Relaxed structures: P-3m1 PtSe2(0001) on I41/a CaZnF4(112)

4 cells of PtSe2(0001) on 1 of CaZnF4(112), with [1-100] along [11-1]; the film is strained by +2.1% and −0.7% in the plane and −0.9% along its normal. The learned potential PET-MAD placed the film on the substrate, for up to three pairs of terminations. DFT then relaxed up to 6 Å on each side of the interface, with the rest of the substrate held and the rest of the film rigid, and the same atoms of each slab alone.

The interface (12 Ca, 48 F, 12 Pt, 24 Se and 12 Zn atoms), relaxed in r2SCAN+rVV10:
108
Lattice="6.5987 0 0 0 7.4097 0 0 0 46.08" pbc="T T F"
F 4.355 2.463 6.637
F 4.391 5.483 7.09
F 0.602 4.019 7.396
F 0.541 7.206 7.409
Ca 6.094 1.92 7.814
Ca 3.011 3.796 7.754
Zn 6.122 5.577 7.826
F 1.878 1.848 8.111
Zn 2.54 0.089 8.301
F 4.433 0.435 8.656
F 2.299 5.695 8.806
F 4.916 3.531 9.058
F 6.228 5.888 9.765
F 6.477 1.526 10.072
F 2.41 3.479 10.248
F 2.487 0.287 10.511
Ca 4.901 0.019 10.896
Zn 1.511 1.948 10.955
Zn 4.795 3.728 10.957
Ca 1.563 5.532 10.965
F 3.909 5.397 11.326
F 0.015 3.922 11.698
F 4.279 2.055 11.764
F 0.27 7.131 12.108
F 1.666 2.131 12.858
F 1.917 5.279 13.229
F 4.328 7.186 13.225
F 4.64 3.929 13.686
Zn 0.358 0 14.016
Ca 3.658 1.852 14.016
Ca 0.358 3.705 14.016
Zn 3.658 5.557 14.016
F 5.975 1.629 14.346
F 2.099 0.278 14.803
F 6.287 5.781 14.807
F 2.35 3.426 15.173
F 3.746 5.835 15.924
F 3.997 1.574 16.294
F 6.408 3.481 16.291
F 0.122 0.224 16.751
Ca 2.438 0 17.082
Zn 5.738 1.852 17.082
Zn 2.438 3.705 17.082
Ca 5.738 5.557 17.082
F 1.456 5.333 17.412
F 1.769 2.076 17.872
F 4.179 3.983 17.869
F 4.43 7.131 18.239
F 5.826 2.131 18.99
F 6.069 5.278 19.35
F 1.877 7.182 19.37
F 2.214 3.954 19.823
Zn 4.516 0.039 20.128
Ca 1.23 1.872 20.146
Zn 1.197 5.556 20.145
Ca 4.527 3.717 20.176
F 3.544 1.66 20.398
F 6.246 0.282 20.938
F 3.88 5.836 20.98
F 6.525 3.439 21.317
F 1.252 5.743 22.065
F 1.636 1.518 22.364
F 3.999 3.495 22.458
F 4.233 0.344 23.059
Ca 0.009 0.085 23.178
Zn 0.071 3.784 23.228
Ca 3.265 5.628 23.188
Zn 3.216 1.98 23.398
F 5.62 5.396 23.632
F 5.954 2.144 23.943
F 1.918 3.748 23.933
F 1.92 7.088 24.308
Se 3.266 1.882 26.238
Se 6.527 0.009 26.32
Se 6.546 3.761 26.308
Se 3.256 5.564 26.335
Pt 1.063 1.884 27.544
Pt 4.368 0.022 27.58
Pt 4.372 3.729 27.586
Pt 1.059 5.583 27.601
Se 5.507 1.869 28.849
Se 2.178 0.05 28.862
Se 2.18 3.714 28.854
Se 5.472 5.585 28.867
Se 0.096 0.026 31.59
Se 3.395 1.879 31.59
Se 0.096 3.731 31.59
Se 3.395 5.583 31.59
Pt 4.508 0.028 32.88
Pt 1.209 1.88 32.88
Pt 4.508 3.733 32.88
Pt 1.209 5.585 32.88
Se 2.323 0.028 34.167
Se 5.622 1.88 34.167
Se 2.323 3.733 34.167
Se 5.622 5.585 34.167
Se 0.179 0.022 36.852
Se 3.479 1.875 36.852
Se 0.179 3.727 36.852
Se 3.479 5.579 36.852
Pt 4.596 0.024 38.125
Pt 1.297 1.876 38.125
Pt 4.596 3.728 38.125
Pt 1.297 5.581 38.125
Se 2.413 0.023 39.417
Se 5.713 1.875 39.417
Se 2.413 3.728 39.417
Se 5.713 5.58 39.417

The slab of I41/a CaZnF4(112) alone (12 Ca, 48 F and 12 Zn atoms), relaxed in r2SCAN+rVV10:
72
Lattice="6.5987 0 0 0 7.4097 0 0 0 32" pbc="T T F"
F 4.355 2.463 7.101
F 4.391 5.483 7.554
F 0.602 4.019 7.86
F 0.541 7.206 7.872
Ca 3.011 3.796 8.217
Ca 6.094 1.92 8.278
Zn 6.122 5.577 8.289
F 1.878 1.848 8.575
Zn 2.54 0.089 8.764
F 4.433 0.435 9.119
F 2.299 5.695 9.269
F 4.916 3.531 9.521
F 6.228 5.888 10.228
F 6.477 1.526 10.535
F 2.41 3.479 10.711
F 2.487 0.287 10.974
Ca 4.901 0.019 11.359
Zn 1.511 1.948 11.418
Zn 4.795 3.728 11.421
Ca 1.563 5.532 11.429
F 3.909 5.397 11.789
F 4.279 2.055 12.227
F 0.015 3.922 12.161
F 0.27 7.131 12.571
F 1.666 2.131 13.322
F 1.917 5.279 13.692
F 4.328 7.186 13.688
F 4.64 3.929 14.149
Zn 0.358 0 14.479
Ca 3.658 1.852 14.479
Ca 0.358 3.705 14.479
Zn 3.658 5.557 14.479
F 5.975 1.629 14.809
F 2.099 0.278 15.266
F 6.287 5.781 15.27
F 2.35 3.426 15.637
F 3.746 5.835 16.387
F 3.997 1.574 16.758
F 6.408 3.481 16.754
F 0.122 0.224 17.215
Ca 2.438 0 17.545
Zn 5.738 1.852 17.545
Zn 2.438 3.705 17.545
Ca 5.738 5.557 17.545
F 1.456 5.333 17.875
F 1.769 2.076 18.336
F 4.179 3.983 18.332
F 4.43 7.131 18.702
F 5.826 2.131 19.453
F 6.087 5.325 19.823
F 1.868 7.177 19.836
F 2.239 3.936 20.281
Zn 4.539 0.043 20.592
Ca 1.213 1.842 20.608
Ca 4.562 3.768 20.615
Zn 1.231 5.54 20.645
F 3.579 1.679 20.985
F 6.215 0.282 21.481
F 3.823 5.885 21.462
F 6.577 3.424 21.742
F 1.22 5.653 22.563
F 1.657 1.303 22.768
F 4.136 3.609 22.845
Zn 3.259 2.054 23.489
F 4.201 0.395 23.68
Zn 0.129 3.864 23.66
Ca 3.255 5.644 23.736
Ca 0.011 0.092 23.794
F 2.036 3.593 24.243
F 5.617 5.406 24.156
F 6.079 2.227 24.39
F 1.774 6.77 24.886

The strained slab of P-3m1 PtSe2(0001) alone (12 Pt and 24 Se atoms), relaxed in r2SCAN+rVV10:
36
Lattice="6.5987 0 0 0 7.4097 0 0 0 26.88" pbc="T T F"
Se 6.59 0.031 6.9
Se 3.291 1.883 6.9
Se 6.59 3.735 6.9
Se 3.291 5.588 6.9
Pt 4.407 0.031 8.193
Pt 1.108 1.884 8.193
Pt 4.407 3.736 8.193
Pt 1.108 5.588 8.193
Se 2.224 0.031 9.466
Se 5.524 1.883 9.466
Se 2.224 3.736 9.466
Se 5.524 5.588 9.466
Se 0.076 0.036 12.152
Se 3.375 1.889 12.152
Se 0.076 3.741 12.152
Se 3.375 5.593 12.152
Pt 4.488 0.038 13.442
Pt 1.189 1.89 13.442
Pt 4.488 3.743 13.442
Pt 1.189 5.595 13.442
Se 2.303 0.038 14.73
Se 5.603 1.89 14.73
Se 2.303 3.743 14.73
Se 5.603 5.595 14.73
Se 0.159 0.032 17.414
Se 3.459 1.884 17.414
Se 0.159 3.737 17.414
Se 3.459 5.589 17.414
Pt 4.576 0.034 18.688
Pt 1.277 1.886 18.688
Pt 4.576 3.738 18.688
Pt 1.277 5.591 18.688
Se 2.393 0.033 19.98
Se 5.693 1.885 19.98
Se 2.393 3.738 19.98
Se 5.693 5.59 19.98
